Relaxed surfaces of ZnGa2S4 (I-4)

Miller indices refer to the conventional cell with roughly a = 5.3 Å, c = 10.5 Å. A slab's termination, or an adsorbate's site, needn't be the most stable one. Unless it was free, the lattice is the bulk crystal's, which may come from another functional.

A (101) slab (6 Ga, 12 S and 3 Zn atoms), relaxed in r2SCAN with the first 7 atoms held:
21
Lattice="5.3124 0 0 -2.6562 5.8362 0 0 0 26.9443" pbc="T T F"
S 1.329 5.248 11.7
Zn 2.656 3.418 12.31
S 1.28 1.611 12.876
Ga 0 5.732 13.493
S -1.329 3.996 14.15
Ga 0 2.209 14.675
S 4.032 0.401 15.244
S 3.955 1.836 6.9
Zn 5.02 0.258 8.003
S 1.292 4.057 8.145
Ga 2.731 2.33 8.638
S 1.399 0.614 9.49
Ga -0.026 4.586 9.915
S 4.007 2.824 10.543
S 1.304 2.814 16.489
Zn 2.671 1.039 16.983
S -1.264 4.977 17.612
Ga 0.039 3.19 18.333
Ga 2.35 5.363 18.947
S 3.947 1.496 18.972
S 1.338 3.794 20.069

A (100) slab (8 Ga, 16 S and 4 Zn atoms), relaxed in r2SCAN:
28
Lattice="5.3124 0 0 0 10.3933 0 0 0 24.6603" pbc="T T F"
S 3.929 1.215 6.833
S 1.361 3.979 6.961
Ga 2.693 2.531 8.054
Zn 5.005 0.404 8.561
Ga 0.328 4.77 8.683
S 1.324 6.571 9.619
S 1.4 1.386 9.679
S 3.918 3.83 9.664
S 3.935 9.029 9.658
Zn 2.693 5.252 11.033
Ga 5.296 7.804 11.025
Ga 2.62 10.377 10.974
S 3.971 1.357 12.242
S 1.294 3.862 12.318
S 1.363 9.059 12.343
S 3.998 6.554 12.419
Zn 5.275 0.056 13.627
Ga 2.673 2.607 13.636
Ga 0.037 5.18 13.686
S 1.333 1.374 15.041
S 4.033 3.832 15.003
S 1.257 6.582 14.981
S 4.05 9.027 14.997
Ga 2.329 9.966 15.977
Zn 2.963 5.601 16.099
Ga 5.276 7.727 16.607
S 1.296 9.175 17.699
S 4.04 6.411 17.827

A (103) slab (8 Ga, 16 S and 4 Zn atoms), relaxed in r2SCAN with the first 12 atoms held:
28
Lattice="5.3124 0 0 -2.6562 9.5134 0 0 0 24.8832" pbc="T T F"
Ga 2.656 3.452 10.278
S 1.327 5.263 10.711
Ga 2.656 7.097 11.003
S 1.28 8.891 11.321
Zn 0 1.228 11.729
S 3.986 3.118 12.109
S -1.28 6.664 12.774
Ga 0 8.516 13.18
S 1.327 0.813 13.612
Ga 2.656 2.647 13.905
S 1.28 4.441 14.223
Zn 2.656 6.291 14.631
S 1.177 6.179 6.821
S 4.395 0.339 7.016
Ga 2.302 7.796 7.671
Ga -0.203 1.852 8.392
S 3.942 3.762 8.37
Zn 0.078 5.651 8.732
S -1.357 7.561 9.187
S 1.435 1.53 9.859
S 1.35 8.215 14.988
S 4.022 2.224 15.651
Ga 0.063 4.061 16.196
S -1.334 5.927 16.523
Ga -0.222 7.872 16.595
Zn 2.329 1.902 17.257
S 1.179 3.646 18.013
S -0.885 9.355 17.954

A (102) slab (12 Ga, 24 S and 6 Zn atoms), relaxed in r2SCAN with the first 14 atoms held:
42
Lattice="5.3124 0 0 0 14.863 0 0 0 23.3365" pbc="T T F"
Ga 0 3.552 10.723
S 3.937 5.374 10.685
Zn 0 7.268 10.723
S 3.986 9.196 10.727
S 4.032 12.804 10.687
Ga 0 14.699 10.723
S 3.983 1.697 10.794
S 1.376 3.473 12.544
S 1.28 10.907 12.542
Ga 2.656 5.369 12.581
Ga 2.656 9.085 12.581
Zn 2.656 12.8 12.581
S 1.329 14.729 12.585
S 1.327 7.229 12.652
S 4.448 5.529 6.241
S 3.789 1.943 6.789
S 3.83 12.897 6.864
S 3.952 9.132 6.986
Ga 4.961 3.639 7.333
Ga 5.114 7.252 7.349
Zn 5.025 11.195 7.514
Zn 2.714 1.695 8.766
Ga 2.736 12.974 8.771
S 1.267 14.729 8.812
S 1.297 3.72 8.875
S 1.44 7.213 8.854
Ga 2.623 9.197 8.897
S 1.369 11.046 9.023
S 4.032 1.58 14.324
Zn 5.287 3.506 14.413
S 4.03 5.452 14.422
S 4.019 8.965 14.381
Ga 0.065 10.878 14.547
S 3.954 12.721 14.539
Ga 0.039 14.47 14.464
Ga 2.339 1.552 15.718
Ga 2.469 5.455 16.028
Zn 2.353 9.002 16.006
S 1.29 14.637 16.337
S 1.355 3.492 16.367
S 1.13 10.787 16.452
S 1.781 7.108 17.135
